Relaxed structures: amorphous B45Si30Ca25 oxide

A learned potential made each cell by melting and quenching, and DFT then relaxed it at 0 K.

A cell of the glass, with its volume free (B18Ca10O61Si12), relaxed in r2SCAN+rVV10:
101
Lattice="10.9033 0 0 0 10.9033 0 0 0 10.9033" pbc="T T T"
O 1.023 10.173 0.128
Si 8.924 2.945 0.326
O 8.491 4.54 0.485
O 4.901 3.307 0.696
O 6.001 5.496 0.665
O 9.865 9.249 0.697
O 7.577 2.093 0.804
Si 8.288 9.342 0.965
B 0.216 9.602 1.064
B 5.36 4.408 1.264
O 2.502 4.611 1.26
O 3.371 10.857 1.349
O 1.543 2.126 1.512
Si 5 10.569 1.48
O 9.896 2.822 1.607
B 2.372 5.811 1.626
O 7.799 7.957 1.697
O 7.932 10.605 1.924
O 2.263 6.987 2.029
Si 7.259 1.165 2.095
O 5.631 0.995 2.26
O 0.677 9.417 2.342
O 5.172 9.281 2.363
Si 0.295 2.308 2.49
Ca 3.496 2.675 2.459
O 5.258 4.524 2.67
B 8.255 7.135 2.679
O 7.62 5.925 2.943
O 10.678 0.877 3.116
Ca 3.007 8.768 3.115
O 7.803 1.879 3.461
O 9.326 7.465 3.453
O 0.284 3.422 3.646
Ca 9.027 4.052 3.608
Si 6.139 5.522 3.644
Si 0.453 10.422 3.653
O 5.399 6.769 4.191
O 1.916 10.548 4.23
Ca 6.236 8.841 4.454
O 10.274 9.666 4.611
B 7.545 1.133 4.668
O 6.756 4.42 4.733
O 7.221 10.795 4.74
O 2.703 2.431 4.757
Si 9.761 8.165 4.871
O 4.984 2.536 5.122
O 4.155 9.145 5.172
O 2.249 7.818 5.258
B 3.675 2.946 5.504
O 10.863 7.228 5.546
Si 6.366 3.169 5.679
O 9.434 4.373 5.722
B 1.301 6.879 5.711
O 8.363 8.211 5.713
Ca 3.316 0.218 5.769
O 7.536 2.034 5.77
B 3.522 8.113 5.782
Ca 0.765 3.656 5.855
O 1.641 5.737 6.269
O 3.479 3.684 6.643
B 9.274 4.909 6.921
O 3.988 7.437 6.859
O 6.375 8.079 6.865
O 10.714 1.536 6.954
B 7.734 8.075 6.959
O 6.205 3.586 7.221
O 8.051 5.483 7.34
B 1.018 1.458 7.503
O 1.795 0.312 7.637
B 5.26 7.518 7.633
O 3.834 1.567 7.766
O 10.311 4.826 7.824
O 1.658 2.663 7.884
B 3.158 2.876 7.887
Si 6.645 4.97 7.943
O 5.508 6.072 7.934
Ca 8.764 1.524 7.981
Ca 3.042 5.617 8.042
O 8.506 8.04 8.081
O 3.848 10.173 8.161
B 3.064 0.478 8.386
B 10.823 5.629 8.86
O 4.94 8.165 8.88
O 3.532 3.605 9.032
O 6.968 0.609 9.075
B 8.765 7.128 9.076
B 4.057 9.167 9.072
O 10.03 6.683 9.292
O 6.854 4.318 9.428
O 1.12 5.355 9.37
Ca 5.297 2.269 9.636
O 2.817 0.829 9.811
O 9.529 2.518 9.842
O 7.751 6.723 9.938
B 6.744 10.642 10.055
Ca 1.639 3.324 10.325
O 3.319 9.18 10.252
O 7.583 9.608 10.447
Si 7.301 5.342 10.639
Si 2.585 10.506 10.845
O 5.577 10.812 10.855

A cell of the glass, with its volume free (B18Ca10O61Si12), relaxed in r2SCAN+rVV10:
101
Lattice="10.8152 0 0 0 10.8152 0 0 0 10.8152" pbc="T T T"
Ca 7.667 7.687 0.06
O 10.169 0.151 0.195
O 7.741 5.33 0.348
O 5.21 1.294 0.423
Ca 2.235 5.117 0.4
O 7.656 0.186 0.937
O 2.457 2.805 1.237
O 9.178 8.777 1.239
Si 9.126 10.367 1.286
O 4.403 5.541 1.493
B 7.972 5.002 1.617
B 5.192 6.52 1.637
Ca 4.902 3.205 1.68
O 6.033 7.447 1.754
Ca 0.325 7.721 1.834
O 1.984 9.229 1.798
O 10.751 2.285 2.3
O 7.275 3.935 2.264
O 8.845 5.717 2.425
Si 1.561 2.304 2.454
O 1.441 5.74 2.602
O 9.458 0.096 2.783
Si 2.641 10.175 2.85
O 4.269 10.403 2.755
O 2.03 0.861 3.036
Si 9.815 1.534 3.441
B 7.687 3.497 3.536
B 9.497 5.726 3.646
O 8.394 2.355 3.671
B 5.179 10.103 3.696
O 4.547 2.609 3.762
O 1.769 3.302 3.761
Si 1.132 4.809 3.846
O 10.312 4.678 4.011
O 6.067 0.204 4.167
B 6.34 8.04 4.223
O 0.456 8.274 4.248
O 7.522 8.727 4.185
O 5.169 8.802 4.256
O 9.401 6.856 4.379
O 2.474 9.567 4.408
O 6.306 6.724 4.473
O 7.35 4.236 4.649
B 1.72 8.471 4.678
B 4.425 3.401 4.792
O 4.757 4.75 4.789
O 10.54 1.394 4.857
Si 6.212 5.293 5.164
B 10.289 7.632 5.176
B 6.752 0.588 5.266
O 1.739 5.263 5.308
O 2.33 7.538 5.514
O 7.992 0.048 5.61
Ca 1.838 1.8 5.586
Si 8.116 9.217 5.598
B 1.435 6.479 5.785
O 9.6 8.711 5.917
O 4.007 2.943 6.087
O 6.229 1.462 6.177
O 0.205 6.872 6.229
O 3.692 0.372 6.347
Ca 3.854 8.974 6.409
Si 4.661 1.575 6.681
O 6.457 5.428 6.773
O 7.106 8.684 6.78
Ca 9.511 1.458 6.868
O 0.872 2.763 7.317
O 4.73 7.107 7.471
B 5.937 6.316 7.728
B 7.545 8.216 8.046
O 2.197 8.918 8.094
Ca 10.598 8.332 8.178
O 4.824 1.71 8.31
O 10.421 10.774 8.284
O 9.382 3.06 8.468
O 6.959 7.002 8.46
Si 0.169 3.17 8.704
O 8.413 8.786 8.842
Ca 8.153 4.82 8.948
O 9.838 6.259 8.899
Si 3.985 6.697 8.918
B 6.02 2.023 8.955
O 5.218 5.479 8.973
O 6.234 3.379 9.145
O 2.582 6.116 9.102
B 2.51 9.723 9.09
O 6.903 1.063 9.329
B 5.096 4.163 9.448
O 3.867 10.012 9.451
O 0.511 4.495 9.615
Si 0.202 0.427 9.681
O 0.711 1.984 9.761
B 10.801 5.832 9.751
O 1.681 10.501 9.876
O 4.541 7.79 10.01
B 4.768 9.135 9.991
Ca 3.15 1.62 10.191
O 4.088 3.748 10.173
O 5.961 9.603 10.46
Si 6.417 0.363 10.762
O 0.462 6.562 10.779

A cell of the glass, with its volume free (B18Ca10O61Si12), relaxed in r2SCAN+rVV10:
101
Lattice="10.9008 0 0 0 10.9008 0 0 0 10.9008" pbc="T T T"
O 7.227 7.916 0.094
Si 7.283 1.698 0.175
O 5.706 1.469 0.526
O 1.15 4.664 0.595
Si 8.134 6.583 0.555
Si 9.25 10.426 0.644
O 8.101 2.963 0.674
O 2.607 7.689 0.756
O 7.878 0.359 0.915
O 10.462 0.433 1.158
Ca 1.825 0.694 1.267
B 3.921 7.45 1.266
O 0.467 8.243 1.308
O 4.786 8.433 1.427
B 1.821 8.562 1.519
O 9.187 9.062 1.556
B 4.959 1.401 1.683
O 4.101 0.395 1.828
O 4.081 6.167 1.757
O 2.661 3.133 2.105
O 7.978 6.13 2.093
B 10.414 8.811 2.113
Si 1.327 4.157 2.157
O 2.224 9.552 2.278
Ca 9.224 2.218 2.541
O 5.122 2.41 2.615
O 0.092 3.344 2.656
O 1.805 5.461 3
B 7.385 5.671 3.235
Si 3.359 5.947 3.217
Si 3.824 3.111 3.272
O 10.698 9.137 3.403
Ca 4.212 9.328 3.471
O 7.453 4.344 3.555
O 4.182 4.614 3.757
O 6.732 6.548 4.086
O 3.508 7.207 4.161
O 8.493 8.09 4.237
B 7.127 7.907 4.31
O 3.096 2.315 4.489
B 7.294 3.329 4.494
O 6.237 8.835 4.629
O 8.273 2.443 4.696
Si 9.85 8.787 4.716
O 6 3.121 5.051
B 3.41 1.469 5.498
O 10.831 7.781 5.583
O 9.581 10.085 5.639
O 3.504 9.599 5.693
O 4.753 1.18 5.771
Ca 5.298 5.513 5.821
B 5.743 2.117 5.948
O 2.856 5.329 6.08
O 2.452 0.777 6.172
O 9.025 6.447 6.335
Ca 2.429 7.493 6.31
B 10.333 6.818 6.436
B 2.719 10.354 6.469
B 2.36 4.255 6.664
O 7.362 4.768 6.71
Ca 5.679 9.54 6.715
B 8.595 5.205 6.803
Ca 8.789 2.033 6.933
B 8.902 9.973 6.875
O 1.047 3.944 6.968
O 6.449 2.016 7.105
O 4.831 7.402 7.126
O 7.824 10.69 7.094
O 3.331 3.309 7.168
O 0.312 6.231 7.29
O 9.6 4.407 7.416
B 0.13 4.802 7.639
O 2.142 9.744 7.579
O 9.523 9.1 7.786
O 4.795 5.142 8.389
Si 4.319 6.737 8.511
Si 5.926 1.385 8.564
Si 3.996 3.741 8.589
O 5.313 10.825 8.615
O 0.494 0.543 8.668
O 2.769 6.959 8.763
O 9.819 2.261 8.983
B 9.95 9.383 9.047
Si 1.491 10.2 9.007
O 4.899 2.528 9.077
O 0.345 4.713 9.139
B 0.063 1.695 9.289
O 7.278 1.627 9.447
O 0.374 9.004 9.356
O 2.881 4.003 9.717
O 5.246 7.409 9.724
Ca 8.858 4.21 9.782
O 9.189 10.001 9.972
Si 1.342 3.86 10.1
O 0.966 2.284 10.232
Ca 0.89 6.865 10.191
O 2.48 10.447 10.22
B 6.386 7.02 10.342
O 6.952 5.746 10.491
Ca 4.663 10.004 10.722
O 9.529 6.283 10.778

A cell of the glass, with its volume free (B18Ca10O61Si12), relaxed in r2SCAN+rVV10:
101
Lattice="10.85 0 0 0 10.85 0 0 0 10.85" pbc="T T T"
Ca 8.662 7.785 0.147
O 9.052 4.063 0.344
O 1.446 6.851 0.347
O 6.966 2.914 0.378
O 1.137 3.544 0.377
O 6.322 7.492 0.397
O 4.622 2.773 0.47
Si 2.715 5.942 0.814
Ca 1.388 9.564 1.009
O 3.88 6.985 1.072
O 3.707 10.006 1.151
B 8.735 4.849 1.499
O 9.095 6.128 1.529
O 9.588 9.172 1.59
Si 5.354 7.267 1.774
B 4.54 2.482 1.882
Si 1.28 3.754 2.01
O 2.26 5.065 2.133
O 8.617 0.796 2.19
O 4.559 1.15 2.204
O 0.292 0.317 2.395
Si 4.824 10.328 2.381
O 8.02 4.198 2.476
O 5.319 8.694 2.521
B 7.312 0.913 2.623
O 1.667 2.274 2.579
Si 9.631 10.421 2.582
O 6.511 10.668 2.627
O 5.805 6.085 2.671
O 4.365 3.387 2.834
O 10.815 4.141 2.892
O 1.11 8.224 2.854
O 6.933 2.141 3.099
B 0.897 1.292 3.158
B 7.943 3.074 3.221
Ca 9.801 7.443 3.316
O 3.907 10.301 3.786
B 1.702 7.646 3.88
O 3.059 7.691 4.145
O 9.394 9.87 4.078
O 8.889 2.86 4.198
Si 10.037 4.016 4.342
Ca 4.698 5.122 4.269
O 0.717 1.239 4.51
O 7.866 7.23 4.527
Ca 4.501 1.751 4.556
O 9.327 5.428 4.626
B 8.028 5.965 4.847
O 0.86 7.004 4.825
Si 3.513 9.12 4.835
Ca 7.102 9.322 4.763
O 7.027 5.125 5.316
O 6.055 0.365 5.543
O 0.177 3.605 5.538
O 2.67 2.745 5.615
O 4.888 8.62 5.612
Si 1.164 2.295 5.762
O 5.535 3.391 5.769
O 2.369 9.695 5.792
Ca 10.786 10.217 5.85
B 6.674 4.014 6.068
B 0.973 6.803 6.194
O 4.01 5.52 6.526
O 10.594 6.662 6.804
O 8.165 9.171 6.758
O 2.092 6.864 6.92
B 3.46 6.623 6.986
B 4.819 8.643 7.014
Si 5.618 0.412 7.072
O 0.714 1.427 7.054
O 7.459 3.644 7.166
O 4.241 1.192 7.369
Ca 3.808 3.434 7.486
O 4.173 7.645 7.659
O 5.281 9.741 7.657
O 0.377 9.491 7.866
Ca 2.516 10.574 7.925
O 6.857 1.068 7.972
B 10.313 6.77 8.121
Si 8.217 8.658 8.224
Si 7.107 2.601 8.35
O 9.098 7.248 8.531
O 2.059 3.203 9.059
O 0.359 6.348 9.105
O 6.932 8.213 9.138
Ca 0.052 2.213 9.16
O 5.777 3.138 9.208
O 8.958 9.693 9.29
Si 10.604 9.773 9.295
O 8.431 2.713 9.362
O 2.787 9.533 9.916
O 0.293 0.209 10.065
B 0.683 7.178 10.134
B 2.106 3.864 10.207
O 0.102 8.425 10.248
B 6.058 8.356 10.183
O 5.16 9.338 10.258
O 2.991 4.903 10.444
B 5.734 2.936 10.602
B 8.156 3.223 10.637
B 3.867 9.6 10.682

A cell of the glass, with its volume free (B18Ca10O61Si12), relaxed in r2SCAN+rVV10:
101
Lattice="10.9246 0 0 0 10.9246 0 0 0 10.9246" pbc="T T T"
O 7.367 0.37 0.001
B 0 10.308 0.128
O 9.687 0.134 0.202
O 9.47 8.382 0.338
O 4.927 2.393 0.5
B 2.977 7.978 0.619
O 6.426 8.849 0.666
O 10.74 5.606 0.769
O 4.95 0.051 0.994
Si 6.461 10.392 0.991
B 4.42 1.326 1.088
O 2.319 6.841 1.071
B 6.763 7.554 1.131
O 5.617 6.693 1.227
O 0.501 9.985 1.367
O 3.048 1.328 1.491
O 2.186 4.191 1.495
O 3.198 8.993 1.576
Ca 0.035 7.751 1.766
Si 2.567 5.605 2.105
B 5.343 5.812 2.223
O 7.586 7.523 2.282
O 9.184 2.561 2.441
Ca 9.822 0.347 2.531
Ca 0.129 3.888 2.475
O 7.113 10.695 2.489
O 4.068 5.651 2.662
O 6.307 5.009 2.787
Si 2.272 1.021 2.911
B 2.877 9.161 2.906
O 0.802 1.621 2.958
B 8.444 3.299 3.244
O 5.287 0.992 3.412
O 1.529 5.925 3.361
B 8.091 7.922 3.436
O 2.543 10.401 3.366
B 6.512 0.384 3.545
B 6.114 3.88 3.524
O 9.161 8.838 3.467
O 7.145 2.988 3.601
O 2.905 8.109 3.792
O 9.002 4.433 3.897
O 2.969 1.828 4.201
O 4.947 3.53 4.16
O 0.403 8.006 4.263
Si 4.545 1.996 4.482
Si 1.783 7.143 4.503
O 7.675 7.369 4.629
Si 10.219 9.1 4.749
O 7.135 0.303 4.763
O 10.591 10.624 4.768
O 0.063 3.87 5.443
Si 9.486 4.417 5.47
Ca 0.743 1.621 5.587
O 5.024 1.478 5.938
O 2.019 6.58 5.941
O 9.35 5.928 6.078
Si 8.455 7.283 6.053
O 9.471 8.571 6.12
Si 6.347 0.538 6.172
O 8.514 3.483 6.392
O 5.933 10.027 6.736
Ca 1.474 4.704 7.032
O 2.004 0.348 7.239
O 7.261 1.333 7.218
O 9.998 1.415 7.184
O 2.132 2.658 7.232
O 7.406 7.408 7.241
O 1.233 9.028 7.168
B 2.226 9.901 7.269
Si 8.648 2.195 7.393
O 3.502 9.367 7.482
O 3.752 5.459 7.706
Ca 10.381 10.195 7.944
B 2.299 1.559 7.992
Si 5.026 9.623 8.032
B 6.47 7.224 8.202
Ca 2.476 7.362 8.248
B 4.393 4.53 8.251
O 5.48 8.101 8.45
O 8.262 2.702 8.935
O 4.852 3.571 8.921
O 6.542 6.037 8.931
O 8.533 10.355 9.088
O 1.167 5.604 9.198
O 4.992 10.722 9.161
O 2.589 1.511 9.306
Ca 6.101 1.724 9.498
B 8.721 3.797 9.626
O 10.035 4.091 9.592
O 9.628 6.67 9.557
O 0.65 10.158 9.887
B 7.305 5.789 10.017
Si 10.742 5.534 10.082
O 7.779 4.549 10.309
O 3.129 8.242 10.26
B 8.588 10.838 10.296
Ca 3.017 3.305 10.546
Ca 2.86 10.487 10.465
B 9.001 7.405 10.562
O 7.661 6.894 10.847

A cell of the glass, with its volume free (B18Ca10O61Si12), relaxed in r2SCAN+rVV10:
101
Lattice="10.8032 0 0 0 10.8032 0 0 0 10.8032" pbc="T T T"
Si 3.651 1.254 0.187
O 6.934 0.005 0.342
O 9.663 1.108 0.415
O 3.049 8.146 0.376
O 0.827 6.135 0.475
O 3.024 10.517 0.453
B 9.163 2.302 0.584
O 2.755 2.521 0.745
B 3.589 9.33 0.775
O 5.007 6.377 1.006
O 8.802 8.144 1.304
Ca 6.486 2.035 1.567
O 9.375 3.165 1.617
O 4.707 9.309 1.624
O 8.643 5.807 1.714
O 4.447 1.16 1.926
B 2.028 2.522 1.908
Ca 9.092 10.327 1.985
B 4.758 5.842 2.249
B 8.641 7.134 2.163
O 1.447 1.377 2.388
Si 8.708 4.359 2.483
O 3.489 5.397 2.515
O 1.8 3.695 2.58
Si 4.402 10.536 2.663
O 7.187 3.857 2.833
B 2.295 4.91 2.936
O 7.351 0.556 3.01
O 5.804 5.805 3.091
O 0.28 9.883 3.194
O 2.931 10.126 3.254
Si 1.458 0.151 3.463
O 8.658 7.386 3.54
O 9.782 4.539 3.68
B 6.388 4.709 3.826
O 1.556 5.613 3.901
O 5.321 10.61 4.031
B 6.538 0.552 4.061
Ca 0.437 7.786 4.271
B 10.171 3.538 4.535
O 5.362 3.915 4.498
O 9.357 2.457 4.709
O 7.406 5.216 4.753
Si 8.128 6.635 4.903
O 1.696 0.653 4.963
O 6.76 1.361 5.157
O 0.547 3.667 5.212
B 1.478 4.848 5.16
O 8.868 0.011 5.374
O 2.785 4.352 5.532
Ca 3.483 10.084 5.527
Si 8.355 1.564 5.633
O 9.598 6.502 5.644
O 7.035 7.605 5.61
Si 4.424 4.504 5.671
O 4.651 6.163 5.823
O 1.764 8.512 5.864
O 0.972 5.767 6.244
B 9.651 10.307 6.376
B 10.408 5.778 6.487
Si 5.844 7.015 6.554
O 9.544 8.961 6.698
Ca 1.188 1.759 6.764
O 4.143 0.739 7.067
O 8.188 2.119 7.107
O 4.598 3.906 7.147
O 10.4 0.281 7.165
O 5.158 8.318 7.243
Ca 5.921 2.125 7.456
O 9.857 5.115 7.522
Si 1.727 8.616 7.455
O 6.492 5.982 7.602
Ca 2.957 5.407 7.829
O 2.11 10.181 7.791
B 9.932 8.812 8.038
O 2.955 7.747 8.118
O 0.362 8.135 8.241
Si 3.483 0.094 8.376
B 4.309 8.296 8.447
O 10.754 2.702 8.466
Si 10.517 4.222 8.738
O 6.734 0.463 8.846
B 7.135 5.862 8.803
Ca 9.136 0.954 8.898
O 4.322 9.638 9.015
O 9.209 9.188 9.096
O 1.094 4.998 9.159
O 7.095 4.533 9.322
O 3.053 1.26 9.395
O 7.751 6.844 9.437
O 4.894 7.395 9.456
Ca 6.949 8.956 9.637
B 8.167 3.992 9.917
O 9.427 4.571 9.923
B 6.327 0.643 10.12
O 2.987 5.708 10.197
O 5.242 1.56 10.424
B 1.578 5.628 10.354
Ca 9.781 7.063 10.371
O 8.075 2.74 10.507
Si 3.972 6.901 10.704
